Relaxed structures: CuPd(110) on B2O3(01−11) (trigonal boria structure)

The metal film is strained to fit the substrate, and the learned potential PET-MAD placed it. DFT then relaxed the substrate's upper half and the film's two nearest planes, with the rest of the film rigid.

The substrate's slab alone (36 B and 54 O atoms), relaxed in r2SCAN+rVV10:
90
Lattice="4.3238 0 0 0 18.0681 0 0 0 28.6527" pbc="T T F"
O 1.772 1.654 5.5
O 3.934 10.688 5.5
O 3.866 8.329 5.776
O 1.704 17.363 5.776
B 2.353 0.506 5.929
B 0.191 9.541 5.929
O 0.318 3.383 6.043
O 2.48 12.417 6.043
B 4.155 4.572 6.436
O 2.79 4.724 6.381
B 1.993 13.606 6.436
O 0.628 13.758 6.381
B 1.212 2.461 6.46
B 3.374 11.495 6.46
O 3.462 0.568 6.755
O 0.629 5.652 6.752
B 2.002 5.764 6.763
O 1.3 9.602 6.755
O 2.791 14.687 6.752
B 4.164 14.798 6.763
B 3.601 7.736 6.985
B 1.44 16.77 6.985
O 2.503 6.954 7.183
O 0.341 15.988 7.183
O 1.518 2.213 7.79
O 3.68 11.248 7.79
B 3.154 0.044 7.98
B 0.992 9.078 7.98
O 4.272 8.184 8.108
O 2.111 17.218 8.108
O 4.181 3.432 8.932
O 2.019 12.466 8.932
B 0.929 2.578 8.971
B 3.091 11.612 8.971
O 3.858 0.453 9.068
O 1.696 9.487 9.068
O 2.488 4.891 9.532
O 0.327 13.925 9.532
B 3.524 4.095 9.93
O 0.635 6.233 9.938
B 1.362 13.129 9.93
O 2.797 15.267 9.938
B 1.998 6.078 9.995
B 4.16 15.112 9.995
O 1.509 2.162 10.153
O 3.671 11.196 10.153
O 2.796 7.152 10.309
B 4.161 7.3 10.263
O 0.634 16.186 10.309
B 1.999 16.334 10.263
B 3.556 0.202 10.393
B 1.395 9.236 10.393
O 0.342 8.461 10.788
O 2.504 17.495 10.788
O 3.861 3.875 11.239
O 1.699 12.909 11.239
B 0.947 1.74 11.34
B 3.108 10.774 11.34
O 4.216 0.865 11.387
O 2.054 9.899 11.387
O 2.131 5.208 12.191
O 4.293 14.242 12.191
B 3.163 4.301 12.324
B 1.002 13.335 12.324
O 1.529 2.121 12.519
O 3.691 11.155 12.519
O 0.35 6.427 13.112
O 2.512 15.461 13.112
B 1.452 5.652 13.313
B 3.614 14.686 13.313
O 3.465 3.777 13.55
B 4.172 7.614 13.538
O 2.799 7.727 13.546
O 1.303 12.811 13.55
B 2.01 16.648 13.538
O 0.637 16.761 13.546
B 1.219 1.88 13.849
B 3.381 10.915 13.849
O 0.636 8.65 13.934
B 2 8.806 13.871
O 2.798 17.684 13.934
B 4.162 17.84 13.871
O 0.325 0.96 14.269
O 2.487 9.994 14.269
B 2.356 3.841 14.373
B 0.194 12.876 14.373
O 1.708 5.054 14.521
O 3.87 14.088 14.521
O 1.773 2.695 14.806
O 3.935 11.729 14.806

The strained film alone (24 Cu and 24 Pd atoms), relaxed in r2SCAN+rVV10:
48
Lattice="4.3238 0 0 0 18.0681 0 0 0 28.6527" pbc="T T F"
Pd 1.544 0.605 17.134
Cu 3.706 2.111 17.119
Pd 1.544 3.616 17.134
Cu 3.706 5.122 17.119
Pd 1.544 6.627 17.134
Cu 3.706 8.133 17.119
Pd 1.544 9.639 17.134
Cu 3.706 11.145 17.119
Pd 1.544 12.65 17.134
Cu 3.706 14.156 17.119
Pd 1.544 15.662 17.134
Cu 3.706 17.167 17.119
Pd 3.705 0.605 19.163
Cu 1.543 2.111 19.162
Pd 3.705 3.617 19.163
Cu 1.543 5.122 19.162
Pd 3.705 6.628 19.163
Cu 1.543 8.134 19.162
Pd 3.705 9.639 19.163
Cu 1.543 11.145 19.162
Pd 3.705 12.651 19.163
Cu 1.543 14.156 19.162
Pd 3.705 15.662 19.163
Cu 1.543 17.168 19.162
Pd 1.545 0.607 21.218
Cu 3.707 2.112 21.218
Pd 1.545 3.618 21.218
Cu 3.707 5.124 21.218
Pd 1.545 6.63 21.218
Cu 3.707 8.135 21.218
Pd 1.545 9.641 21.218
Cu 3.707 11.146 21.218
Pd 1.545 12.652 21.218
Cu 3.707 14.158 21.218
Pd 1.545 15.664 21.218
Cu 3.707 17.169 21.218
Pd 3.707 0.607 23.315
Cu 1.545 2.112 23.315
Pd 3.707 3.618 23.315
Cu 1.545 5.124 23.315
Pd 3.707 6.63 23.315
Cu 1.545 8.135 23.315
Pd 3.707 9.641 23.315
Cu 1.545 11.146 23.315
Pd 3.707 12.652 23.315
Cu 1.545 14.158 23.315
Pd 3.707 15.664 23.315
Cu 1.545 17.169 23.315
